Relaxed structures: P63mc CdBr2(0001) [4H polytype] on Pnma SrGd2O4(001)

5 cells of CdBr2(0001) on 2 of SrGd2O4(001), with [1-100] along [010]; the film is strained by +0.8% and −0.1% in the plane and +0.4% along its normal. The learned potential PET-MAD placed the film on the substrate, for up to three pairs of terminations. DFT then relaxed up to 6 Å on each side of the interface, with the rest of the substrate held and the rest of the film rigid, and the same atoms of each slab alone.

The interface (40 Br, 20 Cd, 32 Gd, 64 O and 16 Sr atoms), relaxed in r2SCAN+rVV10:
172
Lattice="-6.9009 0 0 -3.4505 -10.0542 0 0 0 60.48" pbc="T T F"
O -6.037 -4.756 6.812
O -2.586 -4.756 6.812
O -7.763 -7.879 7.44
O -4.312 -7.879 7.44
Sr -6.038 -2.558 7.571
Sr -2.587 -2.558 7.571
Gd -7.763 -5.678 7.737
Gd -4.312 -5.678 7.737
Gd -9.488 -9.071 7.936
Gd -6.038 -9.071 7.936
O -4.313 -0.697 8.032
O -0.863 -0.697 8.032
O -7.763 -3.575 9.054
O -4.313 -3.575 9.054
O -6.039 -6.241 9.421
O -2.589 -6.241 9.421
O -9.489 -9.345 10.072
O -6.038 -9.345 10.072
Gd -6.038 -4.276 10.502
Gd -2.588 -4.276 10.502
Gd -4.313 -0.832 10.458
Gd -0.862 -0.832 10.458
Sr -7.764 -7.463 10.838
Sr -4.314 -7.463 10.838
O -6.038 -2.099 11.265
O -2.588 -2.099 11.265
O -7.763 -4.92 11.703
O -4.313 -4.92 11.703
O -7.763 -9.947 12.5
O -4.313 -9.947 12.5
O -6.038 -7.181 12.945
O -2.588 -7.181 12.945
Sr -4.313 -2.513 13.306
Sr -0.863 -2.513 13.306
Gd -9.489 -9.307 13.749
Gd -6.038 -9.307 13.749
Gd -7.763 -5.859 13.77
Gd -4.313 -5.859 13.77
O -6.038 -4.299 14.146
O -2.588 -4.299 14.146
O -6.038 -1.311 14.88
O -2.588 -1.311 14.88
O -7.763 -8.743 15.313
O -4.313 -8.743 15.313
O -7.763 -5.755 16.047
O -4.313 -5.755 16.047
Gd -6.038 -4.195 16.423
Gd -2.588 -4.195 16.423
Gd -4.313 -0.748 16.445
Gd -0.863 -0.748 16.445
Sr -6.038 -7.541 16.887
Sr -2.588 -7.541 16.887
O -7.763 -2.873 17.248
O -4.313 -2.873 17.248
O -6.038 -0.107 17.693
O -2.588 -0.107 17.693
O -6.038 -5.135 18.49
O -2.588 -5.135 18.49
O -7.763 -7.9 18.936
O -4.313 -7.9 18.936
Sr -6.038 -2.514 19.297
Sr -2.588 -2.514 19.297
Gd -7.763 -5.775 19.739
Gd -4.313 -5.775 19.739
Gd -9.489 -9.222 19.761
Gd -6.038 -9.222 19.761
O -4.313 -0.728 20.136
O -0.863 -0.728 20.136
O -7.763 -3.716 20.871
O -4.313 -3.716 20.871
O -6.038 -6.338 21.303
O -2.588 -6.338 21.303
O -9.489 -9.326 22.038
O -6.038 -9.326 22.038
Gd -6.038 -4.28 22.435
Gd -2.588 -4.28 22.435
Gd -4.313 -0.832 22.413
Gd -0.863 -0.832 22.413
Sr -7.763 -7.54 22.877
Sr -4.313 -7.54 22.877
O -6.038 -2.154 23.238
O -2.588 -2.154 23.238
O -7.763 -4.92 23.683
O -4.313 -4.92 23.683
O -7.767 -9.895 24.426
O -4.317 -9.888 24.418
O -6.038 -7.121 24.895
O -2.592 -7.121 24.894
Sr -4.315 -2.466 25.319
Sr -0.865 -2.466 25.301
Gd -9.496 -9.287 25.67
Gd -6.04 -9.287 25.669
Gd -7.766 -5.878 25.754
Gd -4.314 -5.875 25.754
O -6.04 -4.29 26.137
O -2.588 -4.29 26.139
O -6.059 -1.23 26.765
O -2.579 -1.228 26.765
O -7.771 -8.582 27.157
O -4.318 -8.563 27.158
O -7.763 -5.745 28.15
O -4.314 -5.728 28.19
Gd -6.039 -4.06 28.305
Gd -2.585 -4.064 28.308
Gd -0.876 -0.675 28.446
Gd -4.325 -0.647 28.417
Sr -6.037 -7.574 28.69
Sr -2.6 -7.574 28.7
O -4.311 -2.827 28.774
O -7.763 -2.857 28.884
O -9.507 -9.792 29.42
O -6.052 -9.788 29.421
Br -4.464 -7.393 31.776
Br -7.916 -5.449 31.768
Br -4.463 -3.429 31.863
Br -1.023 -1.417 31.876
Br -7.882 -9.376 31.95
Cd -3.301 -9.469 33.345
Cd -3.327 -5.399 33.405
Cd -6.768 -3.38 33.392
Cd -3.288 -1.374 33.429
Cd -6.793 -7.448 33.503
Br -5.665 -5.425 34.943
Br -5.536 -9.424 34.989
Br -9.145 -7.388 34.964
Br -2.156 -3.429 34.96
Br -5.579 -1.406 34.973
Br -7.937 -9.439 38.105
Br -4.486 -7.428 38.105
Br -7.937 -5.418 38.105
Br -4.486 -3.407 38.105
Br -1.036 -1.396 38.105
Cd -5.637 -9.44 39.675
Cd -9.088 -7.429 39.675
Cd -5.637 -5.419 39.675
Cd -2.187 -3.408 39.675
Cd -5.637 -1.397 39.675
Br -3.338 -9.441 41.24
Br -6.788 -7.43 41.24
Br -3.338 -5.419 41.24
Br -6.788 -3.408 41.24
Br -3.338 -1.397 41.24
Br -7.94 -9.442 44.437
Br -4.489 -7.431 44.437
Br -7.94 -5.42 44.437
Br -4.489 -3.41 44.437
Br -1.039 -1.399 44.437
Cd -3.338 -9.442 46.007
Cd -6.788 -7.431 46.007
Cd -3.338 -5.42 46.007
Cd -6.788 -3.409 46.007
Cd -3.338 -1.399 46.007
Br -5.638 -9.441 47.573
Br -9.088 -7.43 47.573
Br -5.638 -5.419 47.573
Br -2.187 -3.408 47.573
Br -5.638 -1.397 47.573
Br -7.946 -9.441 50.706
Br -4.495 -7.43 50.706
Br -7.946 -5.419 50.706
Br -4.495 -3.408 50.706
Br -1.045 -1.397 50.706
Cd -5.645 -9.441 52.262
Cd -9.096 -7.43 52.262
Cd -5.645 -5.42 52.262
Cd -2.195 -3.409 52.262
Cd -5.645 -1.398 52.262
Br -3.346 -9.443 53.821
Br -6.797 -7.432 53.821
Br -3.346 -5.421 53.821
Br -6.797 -3.41 53.821
Br -3.346 -1.4 53.821

The strained slab of P63mc CdBr2(0001) [4H polytype] alone (40 Br and 20 Cd atoms), relaxed in r2SCAN+rVV10:
60
Lattice="-6.9009 0 0 -3.4505 -10.0542 0 0 0 35.84" pbc="T T F"
Br -7.935 -9.461 6.936
Br -4.485 -7.454 6.932
Br -7.937 -5.438 6.934
Br -4.488 -3.43 6.93
Br -1.035 -1.421 6.934
Cd -3.333 -9.462 8.491
Cd -6.784 -7.447 8.492
Cd -3.336 -5.438 8.488
Cd -6.784 -3.427 8.492
Cd -3.335 -1.418 8.492
Br -5.635 -9.459 10.044
Br -9.085 -7.448 10.043
Br -5.634 -5.437 10.047
Br -2.183 -3.43 10.045
Br -5.634 -1.417 10.048
Br -7.947 -9.457 13.194
Br -4.496 -7.446 13.194
Br -7.947 -5.435 13.194
Br -4.496 -3.425 13.194
Br -1.046 -1.414 13.194
Cd -5.647 -9.458 14.764
Cd -9.098 -7.447 14.764
Cd -5.647 -5.436 14.764
Cd -2.197 -3.426 14.764
Cd -5.647 -1.415 14.764
Br -3.348 -9.459 16.329
Br -6.798 -7.448 16.329
Br -3.348 -5.437 16.329
Br -6.798 -3.426 16.329
Br -3.348 -1.415 16.329
Br -7.949 -9.46 19.526
Br -4.499 -7.449 19.526
Br -7.95 -5.438 19.526
Br -4.499 -3.428 19.526
Br -1.049 -1.417 19.526
Cd -3.348 -9.46 21.096
Cd -6.798 -7.449 21.096
Cd -3.348 -5.438 21.096
Cd -6.798 -3.427 21.096
Cd -3.348 -1.417 21.096
Br -5.648 -9.459 22.662
Br -9.098 -7.448 22.662
Br -5.648 -5.437 22.662
Br -2.197 -3.426 22.662
Br -5.648 -1.415 22.662
Br -7.956 -9.458 25.795
Br -4.505 -7.448 25.795
Br -7.956 -5.437 25.795
Br -4.505 -3.426 25.795
Br -1.055 -1.415 25.795
Cd -5.655 -9.459 27.351
Cd -9.106 -7.448 27.351
Cd -5.655 -5.437 27.351
Cd -2.205 -3.427 27.351
Cd -5.655 -1.416 27.351
Br -3.356 -9.461 28.91
Br -6.807 -7.45 28.91
Br -3.356 -5.439 28.91
Br -6.807 -3.428 28.91
Br -3.356 -1.418 28.91
